Relaxed structures: Fm-3m PbS(100) on I4/mmm K2UO4(001)

1 cell of PbS(100) on 1 of K2UO4(001), with [01-1] along [010]; the film is strained by +2.6% and +2.6% in the plane and −0.6% along its normal. The learned potential PET-MAD placed the film on the substrate, for up to three pairs of terminations. DFT then relaxed up to 6 Å on each side of the interface, with the rest of the substrate held and the rest of the film rigid, and the same atoms of each slab alone.

The interface (6 K, 12 O, 8 Pb, 8 S and 3 U atoms), relaxed in r2SCAN+rVV10:
37
Lattice="4.3129 0 0 0 4.3129 0 0 0 53.76" pbc="T T F"
K 2.154 2.157 6.63
O 4.308 0.007 6.68
O 2.152 0.001 8.584
U 4.309 0.004 8.597
O 4.304 2.16 8.591
O 4.309 0.005 10.527
K 2.156 2.163 10.594
K 0 0 13.145
O 2.156 2.156 13.204
O 2.156 0 15.14
O 0 2.156 15.14
U 2.156 2.156 15.14
K 0 0 17.136
O 2.156 2.156 17.076
K 2.163 2.154 19.703
O 0.008 4.312 19.762
O 2.164 0.001 21.683
O 0.007 2.155 21.684
U 0.008 4.312 21.692
K 2.16 2.162 23.612
O 0.009 4.309 23.625
Pb 0.023 4.183 26.519
S 2.204 1.755 26.616
Pb 2.19 1.929 29.429
S 0.042 4.029 29.364
S 2.194 1.893 32.429
Pb 0.037 4.049 32.429
Pb 2.194 1.893 35.383
S 0.037 4.049 35.383
S 2.194 1.893 38.337
Pb 0.037 4.049 38.337
Pb 2.194 1.893 41.29
S 0.037 4.049 41.29
S 2.195 1.885 44.439
Pb 0.035 4.048 44.406
Pb 2.208 1.902 47.178
S 0.054 4.034 47.154

The strained slab of Fm-3m PbS(100) alone (8 Pb and 8 S atoms), relaxed in r2SCAN+rVV10:
16
Lattice="4.3129 0 0 0 4.3129 0 0 0 34.56" pbc="T T F"
S 2.192 1.76 6.993
Pb 0.02 4.183 6.961
Pb 2.193 1.909 9.747
S 0.027 4.006 9.713
S 2.19 1.917 12.851
Pb 0.034 4.073 12.851
Pb 2.19 1.917 15.805
S 0.034 4.073 15.805
S 2.19 1.917 18.758
Pb 0.034 4.073 18.758
Pb 2.19 1.917 21.712
S 0.034 4.073 21.712
Pb 0.031 4.072 24.828
S 2.192 1.909 24.86
Pb 2.204 1.926 27.599
S 0.05 4.058 27.575
